Relaxed structures from a DFT study of HCl adsorbed on bare anatase TiO2(001)

They can include metastable forms and reference structures, such as a clean host or a free molecule. Learned potentials proposed many of the starting structures, and made any amorphous part.

A slab (ClHO72Ti36), relaxed in r2SCAN+rVV10 with the first 54 atoms held:
110
Lattice="11.3252 0 0 0 11.3252 0 0 0 25" pbc="T T F"
O 3.769 2.027 5
O 7.544 2.027 5
O 11.319 2.027 5
O 3.769 5.802 5
O 7.544 5.802 5
O 11.319 5.802 5
O 3.769 9.577 5
O 7.544 9.577 5
O 11.319 9.577 5
Ti 3.769 3.681 5.552
Ti 7.544 3.681 5.552
Ti 11.319 3.681 5.552
Ti 3.769 7.456 5.552
Ti 7.544 7.456 5.552
Ti 11.319 7.456 5.552
Ti 3.769 11.231 5.552
Ti 7.544 11.231 5.552
Ti 11.319 11.231 5.552
O 1.882 0.134 5.915
O 5.657 0.134 5.915
O 9.432 0.134 5.915
O 1.882 3.909 5.915
O 5.657 3.909 5.915
O 9.432 3.909 5.915
O 1.882 7.684 5.915
O 5.657 7.684 5.915
O 9.432 7.684 5.915
O 3.769 3.637 7.476
O 7.544 3.637 7.476
O 11.319 3.637 7.476
O 3.769 7.412 7.476
O 7.544 7.412 7.476
O 11.319 7.412 7.476
O 3.769 11.187 7.476
O 7.544 11.187 7.476
O 11.319 11.187 7.476
Ti 1.881 3.761 7.87
Ti 5.657 3.761 7.87
Ti 9.432 3.761 7.87
Ti 1.881 7.536 7.87
Ti 5.657 7.536 7.87
Ti 9.432 7.536 7.87
Ti 1.881 11.311 7.87
Ti 5.657 11.311 7.87
Ti 9.432 11.311 7.87
O 1.881 1.839 8.29
O 5.657 1.839 8.29
O 9.432 1.839 8.29
O 1.881 5.614 8.29
O 5.657 5.614 8.29
O 9.432 5.614 8.29
O 1.881 9.389 8.29
O 5.657 9.389 8.29
O 9.432 9.389 8.29
O 1.894 3.733 9.848
O 9.419 3.733 9.848
O 5.657 3.726 9.86
O 1.925 7.5 9.85
O 5.657 7.515 9.858
O 9.388 7.5 9.85
O 1.816 11.266 9.869
O 5.657 11.266 9.855
O 9.497 11.266 9.869
Ti 1.837 1.874 10.299
Ti 5.657 1.872 10.28
Ti 9.477 1.874 10.299
Ti 1.9 5.635 10.26
Ti 9.413 5.635 10.26
Ti 5.657 5.651 10.271
Ti 1.869 9.422 10.264
Ti 5.657 9.427 10.29
Ti 9.444 9.422 10.264
O 11.319 5.53 10.645
O 3.772 1.708 10.665
O 7.542 1.708 10.665
O 11.319 1.812 10.687
O 3.781 5.521 10.666
O 7.532 5.521 10.666
O 11.319 9.139 10.668
O 3.744 9.339 10.695
O 7.57 9.339 10.695
O 5.657 2.039 12.238
O 1.913 2.148 12.205
O 9.401 2.148 12.205
O 1.888 5.798 12.207
O 9.426 5.799 12.207
O 5.657 5.872 12.229
O 5.657 9.575 12.239
O 1.798 9.595 12.271
O 9.515 9.595 12.271
Ti 3.759 1.807 12.572
Ti 7.555 1.807 12.572
Ti 3.778 5.602 12.595
Ti 7.536 5.602 12.595
Ti 11.319 5.64 12.557
Ti 11.319 9.099 12.587
Ti 3.753 9.404 12.608
Ti 7.56 9.404 12.608
Ti 11.319 2.235 12.738
O 3.737 0.14 13.129
O 7.576 0.14 13.13
O 3.8 3.965 13.148
O 7.513 3.965 13.148
O 11.319 7.479 13.21
O 3.731 7.757 13.173
O 7.582 7.757 13.173
O 11.319 4.079 13.362
O 11.319 1.017 13.842
Cl 11.318 9.953 15.058
H 11.32 8.734 15.484

A slab (ClHO72Ti36), relaxed in r2SCAN+rVV10 with the first 54 atoms held:
110
Lattice="11.3252 0 0 0 11.3252 0 0 0 25" pbc="T T F"
O 3.769 2.027 5
O 7.544 2.027 5
O 11.319 2.027 5
O 3.769 5.802 5
O 7.544 5.802 5
O 11.319 5.802 5
O 3.769 9.577 5
O 7.544 9.577 5
O 11.319 9.577 5
Ti 3.769 3.681 5.552
Ti 7.544 3.681 5.552
Ti 11.319 3.681 5.552
Ti 3.769 7.456 5.552
Ti 7.544 7.456 5.552
Ti 11.319 7.456 5.552
Ti 3.769 11.231 5.552
Ti 7.544 11.231 5.552
Ti 11.319 11.231 5.552
O 1.882 0.134 5.915
O 5.657 0.134 5.915
O 9.432 0.134 5.915
O 1.882 3.909 5.915
O 5.657 3.909 5.915
O 9.432 3.909 5.915
O 1.882 7.684 5.915
O 5.657 7.684 5.915
O 9.432 7.684 5.915
O 3.769 3.637 7.476
O 7.544 3.637 7.476
O 11.319 3.637 7.476
O 3.769 7.412 7.476
O 7.544 7.412 7.476
O 11.319 7.412 7.476
O 3.769 11.187 7.476
O 7.544 11.187 7.476
O 11.319 11.187 7.476
Ti 1.881 3.761 7.87
Ti 5.657 3.761 7.87
Ti 9.432 3.761 7.87
Ti 1.881 7.536 7.87
Ti 5.657 7.536 7.87
Ti 9.432 7.536 7.87
Ti 1.881 11.311 7.87
Ti 5.657 11.311 7.87
Ti 9.432 11.311 7.87
O 1.881 1.839 8.29
O 5.657 1.839 8.29
O 9.432 1.839 8.29
O 1.881 5.614 8.29
O 5.657 5.614 8.29
O 9.432 5.614 8.29
O 1.881 9.389 8.29
O 5.657 9.389 8.29
O 9.432 9.389 8.29
O 1.905 7.504 9.85
O 9.408 7.504 9.85
O 1.867 3.723 9.862
O 5.656 3.72 9.857
O 9.447 3.724 9.862
O 5.657 7.502 9.858
O 1.875 11.277 9.858
O 5.656 11.281 9.857
O 9.438 11.277 9.858
Ti 1.865 1.876 10.282
Ti 5.657 1.875 10.283
Ti 9.448 1.876 10.283
Ti 5.657 5.649 10.273
Ti 1.879 5.651 10.275
Ti 9.434 5.651 10.275
Ti 1.888 9.421 10.27
Ti 5.657 9.426 10.272
Ti 9.425 9.421 10.27
O 11.319 5.567 10.649
O 11.32 1.743 10.694
O 3.759 1.753 10.683
O 7.553 1.753 10.682
O 3.775 5.505 10.662
O 7.539 5.505 10.662
O 3.773 9.303 10.665
O 7.54 9.303 10.665
O 11.319 9.27 10.654
O 5.657 2.014 12.239
O 1.897 5.838 12.213
O 5.657 5.798 12.232
O 9.417 5.837 12.213
O 1.884 9.552 12.222
O 5.657 9.587 12.229
O 9.429 9.552 12.223
O 1.861 2.003 12.26
O 9.452 2.003 12.258
Ti 11.319 1.724 12.646
Ti 3.764 1.794 12.599
Ti 7.55 1.795 12.598
Ti 3.769 5.566 12.582
Ti 7.545 5.566 12.582
Ti 11.32 5.652 12.588
Ti 3.773 9.346 12.591
Ti 7.541 9.346 12.591
Ti 11.32 9.329 12.567
O 11.32 0.033 13.104
O 3.757 3.911 13.141
O 7.556 3.911 13.141
O 11.32 4.031 13.146
O 3.76 0.141 13.162
O 7.553 0.142 13.163
O 3.783 7.699 13.151
O 7.531 7.699 13.151
O 11.319 7.693 13.194
Cl 11.284 2.117 15.303
H 11.275 0.86 15.579

A slab (ClHO72Ti36), relaxed in r2SCAN+rVV10 with the first 54 atoms held:
110
Lattice="11.3252 0 0 0 11.3252 0 0 0 25" pbc="T T F"
O 3.769 2.027 5
O 7.544 2.027 5
O 11.319 2.027 5
O 3.769 5.802 5
O 7.544 5.802 5
O 11.319 5.802 5
O 3.769 9.577 5
O 7.544 9.577 5
O 11.319 9.577 5
Ti 3.769 3.681 5.552
Ti 7.544 3.681 5.552
Ti 11.319 3.681 5.552
Ti 3.769 7.456 5.552
Ti 7.544 7.456 5.552
Ti 11.319 7.456 5.552
Ti 3.769 11.231 5.552
Ti 7.544 11.231 5.552
Ti 11.319 11.231 5.552
O 1.882 0.134 5.915
O 5.657 0.134 5.915
O 9.432 0.134 5.915
O 1.882 3.909 5.915
O 5.657 3.909 5.915
O 9.432 3.909 5.915
O 1.882 7.684 5.915
O 5.657 7.684 5.915
O 9.432 7.684 5.915
O 3.769 3.637 7.476
O 7.544 3.637 7.476
O 11.319 3.637 7.476
O 3.769 7.412 7.476
O 7.544 7.412 7.476
O 11.319 7.412 7.476
O 3.769 11.187 7.476
O 7.544 11.187 7.476
O 11.319 11.187 7.476
Ti 1.881 3.761 7.87
Ti 5.657 3.761 7.87
Ti 9.432 3.761 7.87
Ti 1.881 7.536 7.87
Ti 5.657 7.536 7.87
Ti 9.432 7.536 7.87
Ti 1.881 11.311 7.87
Ti 5.657 11.311 7.87
Ti 9.432 11.311 7.87
O 1.881 1.839 8.29
O 5.657 1.839 8.29
O 9.432 1.839 8.29
O 1.881 5.614 8.29
O 5.657 5.614 8.29
O 9.432 5.614 8.29
O 1.881 9.389 8.29
O 5.657 9.389 8.29
O 9.432 9.389 8.29
O 1.809 3.727 9.872
O 5.656 3.723 9.861
O 9.504 3.727 9.871
O 1.902 7.504 9.851
O 5.656 7.497 9.859
O 9.411 7.504 9.851
O 1.918 11.278 9.852
O 5.656 11.287 9.861
O 9.395 11.278 9.852
Ti 1.919 9.41 10.243
Ti 9.393 9.41 10.243
Ti 1.84 1.865 10.281
Ti 5.656 1.879 10.299
Ti 9.473 1.865 10.281
Ti 1.841 5.637 10.289
Ti 5.656 5.648 10.29
Ti 9.471 5.637 10.289
Ti 5.656 9.428 10.266
O 11.319 9.346 10.597
O 11.319 1.662 10.677
O 3.746 1.786 10.695
O 7.567 1.786 10.695
O 3.76 5.51 10.68
O 7.553 5.51 10.68
O 11.319 5.677 10.703
O 3.785 9.299 10.656
O 7.528 9.299 10.656
O 5.657 1.985 12.249
O 1.865 5.81 12.242
O 5.656 5.774 12.246
O 9.448 5.811 12.242
O 1.888 9.524 12.186
O 9.425 9.524 12.186
O 5.656 9.578 12.229
O 1.81 1.977 12.268
O 9.503 1.978 12.268
Ti 11.319 9.444 12.476
Ti 3.748 1.789 12.603
Ti 7.565 1.789 12.603
Ti 3.756 5.55 12.59
Ti 7.557 5.551 12.59
Ti 3.777 9.34 12.591
Ti 7.535 9.34 12.591
Ti 11.319 1.519 12.712
Ti 11.319 6.097 12.728
O 3.741 0.124 13.131
O 7.572 0.124 13.131
O 3.741 3.884 13.118
O 7.572 3.884 13.118
O 3.776 7.691 13.133
O 7.537 7.691 13.133
O 11.319 11.171 13.171
O 11.319 7.819 13.257
O 11.319 5.219 14.247
H 11.318 4.283 14.536
Cl 11.319 2.32 14.857
